Relaxed structures from a DFT study of AlN (P63mc); wurtzite structure, in uniaxial strain normal to (10-10)

They can include metastable forms, forms that only their symmetry keeps from distorting, and reference structures, such as a clean host or a free molecule. Many lattices were held, and may come from another functional.

The crystal (AlN), relaxed in r2SCAN with its uniaxial tensile strain held at 1.2% and no other strain:
{"group": "Cmc2_1", "cell": {"a": 3.105, "b": 5.442, "c": 4.975}, "sites": [["Al", "4a", 0, 0.1663, 0.5028], ["N", "4a", 0, 0.1656, 0.1202]]}

The crystal (AlN), relaxed in r2SCAN with its uniaxial tensile strain held at 3% and no other strain:
{"group": "Cmc2_1", "cell": {"a": 3.105, "b": 5.539, "c": 4.975}, "sites": [["Al", "4a", 0, 0.1659, 0.5035], ["N", "4a", 0, 0.1642, 0.1195]]}

The crystal (AlN), relaxed in r2SCAN with its uniaxial tensile strain held at 6% and no other strain:
{"group": "Cmc2_1", "cell": {"a": 3.105, "b": 5.7, "c": 4.975}, "sites": [["Al", "4a", 0, 0.1655, 0.5045], ["N", "4a", 0, 0.1623, 0.1185]]}

The crystal (AlN), relaxed in r2SCAN with its uniaxial tensile strain held at 9% and no other strain:
{"group": "Cmc2_1", "cell": {"a": 3.105, "b": 5.862, "c": 4.975}, "sites": [["Al", "4a", 0, 0.1657, 0.5052], ["N", "4a", 0, 0.1608, 0.1178]]}

The crystal (AlN), relaxed in r2SCAN with its uniaxial tensile strain held at 12% and no other strain:
{"group": "Cmc2_1", "cell": {"a": 3.105, "b": 6.023, "c": 4.975}, "sites": [["Al", "4a", 0, 0.1663, 0.5056], ["N", "4a", 0, 0.1601, 0.1174]]}

The crystal (AlN), relaxed in r2SCAN with its uniaxial tensile strain held at 15% and no other strain:
{"group": "Cmc2_1", "cell": {"a": 3.105, "b": 6.184, "c": 4.975}, "sites": [["Al", "4a", 0, 0.1683, 0.5055], ["N", "4a", 0, 0.1605, 0.1175]]}

The crystal (AlN), relaxed in r2SCAN with its uniaxial tensile strain held at 21% and no other strain:
{"group": "Cmc2_1", "cell": {"a": 3.105, "b": 6.507, "c": 4.975}, "sites": [["Al", "4a", 0, 0.1807, 0.5029], ["N", "4a", 0, 0.1675, 0.1201]]}

The crystal (AlN), relaxed in r2SCAN with its uniaxial tensile strain held at 19.5% and no other strain:
{"group": "Cmc2_1", "cell": {"a": 3.105, "b": 6.426, "c": 4.975}, "sites": [["Al", "4a", 0, 0.1755, 0.5042], ["N", "4a", 0, 0.1644, 0.1188]]}

The crystal (AlN), relaxed in r2SCAN with its uniaxial tensile strain held at 18% and no other strain:
{"group": "Cmc2_1", "cell": {"a": 3.105, "b": 6.346, "c": 4.975}, "sites": [["Al", "4a", 0, 0.1728, 0.5048], ["N", "4a", 0, 0.1625, 0.1182]]}

The crystal (AlN), relaxed in PBEsol with its uniaxial tensile strain held at 1.2% and no other strain:
{"group": "Cmc2_1", "cell": {"a": 3.114, "b": 5.459, "c": 4.985}, "sites": [["Al", "4a", 0, 0.1663, 0.503], ["N", "4a", 0, 0.1655, 0.12]]}

The crystal (AlN), relaxed in PBEsol with its uniaxial tensile strain held at 3% and no other strain:
{"group": "Cmc2_1", "cell": {"a": 3.114, "b": 5.556, "c": 4.985}, "sites": [["Al", "4a", 0, 0.1659, 0.5037], ["N", "4a", 0, 0.1641, 0.1193]]}

The crystal (AlN), relaxed in PBEsol with its uniaxial tensile strain held at 6% and no other strain:
{"group": "Cmc2_1", "cell": {"a": 3.114, "b": 5.718, "c": 4.985}, "sites": [["Al", "4a", 0, 0.1654, 0.5048], ["N", "4a", 0, 0.162, 0.1182]]}

The crystal (AlN), relaxed in PBEsol with its uniaxial tensile strain held at 9% and no other strain:
{"group": "Cmc2_1", "cell": {"a": 3.114, "b": 5.88, "c": 4.985}, "sites": [["Al", "4a", 0, 0.1654, 0.5057], ["N", "4a", 0, 0.1605, 0.1173]]}

The crystal (AlN), relaxed in PBEsol with its uniaxial tensile strain held at 12% and no other strain:
{"group": "Cmc2_1", "cell": {"a": 3.114, "b": 6.041, "c": 4.985}, "sites": [["Al", "4a", 0, 0.1659, 0.5062], ["N", "4a", 0, 0.1597, 0.1168]]}

The crystal (AlN), relaxed in PBEsol with its uniaxial tensile strain held at 15% and no other strain:
{"group": "Cmc2_1", "cell": {"a": 3.114, "b": 6.203, "c": 4.985}, "sites": [["Al", "4a", 0, 0.1673, 0.5064], ["N", "4a", 0, 0.1596, 0.1166]]}

The crystal (AlN), relaxed in PBEsol with its uniaxial tensile strain held at 21% and no other strain:
{"group": "Cmc2_1", "cell": {"a": 3.114, "b": 6.527, "c": 4.985}, "sites": [["Al", "4a", 0, 0.1776, 0.5044], ["N", "4a", 0, 0.1648, 0.1186]]}

The crystal (AlN), relaxed in PBEsol with its uniaxial tensile strain held at 18% and no other strain:
{"group": "Cmc2_1", "cell": {"a": 3.114, "b": 6.365, "c": 4.985}, "sites": [["Al", "4a", 0, 0.1716, 0.5057], ["N", "4a", 0, 0.1614, 0.1173]]}

The crystal (AlN), relaxed in RPBE with its uniaxial tensile strain held at 1.2% and no other strain:
{"group": "Cmc2_1", "cell": {"a": 3.146, "b": 5.514, "c": 5.045}, "sites": [["Al", "4a", 0, 0.1664, 0.5027], ["N", "4a", 0, 0.1656, 0.1203]]}

The crystal (AlN), relaxed in RPBE with its uniaxial tensile strain held at 3% and no other strain:
{"group": "Cmc2_1", "cell": {"a": 3.146, "b": 5.612, "c": 5.045}, "sites": [["Al", "4a", 0, 0.1661, 0.5034], ["N", "4a", 0, 0.1641, 0.1196]]}

The crystal (AlN), relaxed in RPBE with its uniaxial tensile strain held at 6% and no other strain:
{"group": "Cmc2_1", "cell": {"a": 3.146, "b": 5.776, "c": 5.045}, "sites": [["Al", "4a", 0, 0.1658, 0.5043], ["N", "4a", 0, 0.1622, 0.1187]]}

The crystal (AlN), relaxed in RPBE with its uniaxial tensile strain held at 9% and no other strain:
{"group": "Cmc2_1", "cell": {"a": 3.146, "b": 5.939, "c": 5.045}, "sites": [["Al", "4a", 0, 0.166, 0.505], ["N", "4a", 0, 0.1609, 0.118]]}

The crystal (AlN), relaxed in RPBE with its uniaxial tensile strain held at 12% and no other strain:
{"group": "Cmc2_1", "cell": {"a": 3.146, "b": 6.102, "c": 5.045}, "sites": [["Al", "4a", 0, 0.167, 0.5053], ["N", "4a", 0, 0.1602, 0.1177]]}

The crystal (AlN), relaxed in RPBE with its uniaxial tensile strain held at 15% and no other strain:
{"group": "Cmc2_1", "cell": {"a": 3.146, "b": 6.266, "c": 5.045}, "sites": [["Al", "4a", 0, 0.1697, 0.505], ["N", "4a", 0, 0.1608, 0.118]]}

The crystal (AlN), relaxed in RPBE with its uniaxial tensile strain held at 21% and no other strain:
{"group": "Cmc2_1", "cell": {"a": 3.146, "b": 6.593, "c": 5.045}, "sites": [["Al", "4a", 0, 0.1853, 0.5014], ["N", "4a", 0, 0.1698, 0.1216]]}

The crystal (AlN), relaxed in RPBE with its uniaxial tensile strain held at 19.5% and no other strain:
{"group": "Cmc2_1", "cell": {"a": 3.146, "b": 6.511, "c": 5.045}, "sites": [["Al", "4a", 0, 0.1786, 0.5031], ["N", "4a", 0, 0.166, 0.1199]]}

The crystal (AlN), relaxed in RPBE with its uniaxial tensile strain held at 18% and no other strain:
{"group": "Cmc2_1", "cell": {"a": 3.146, "b": 6.429, "c": 5.045}, "sites": [["Al", "4a", 0, 0.1752, 0.5039], ["N", "4a", 0, 0.1637, 0.1191]]}

The crystal (AlN), relaxed in RPBE with its uniaxial tensile strain held at 17.21% and no other strain:
{"group": "Cmc2_1", "cell": {"a": 3.146, "b": 6.386, "c": 5.045}, "sites": [["Al", "4a", 0, 0.1735, 0.5043], ["N", "4a", 0, 0.1629, 0.1187]]}
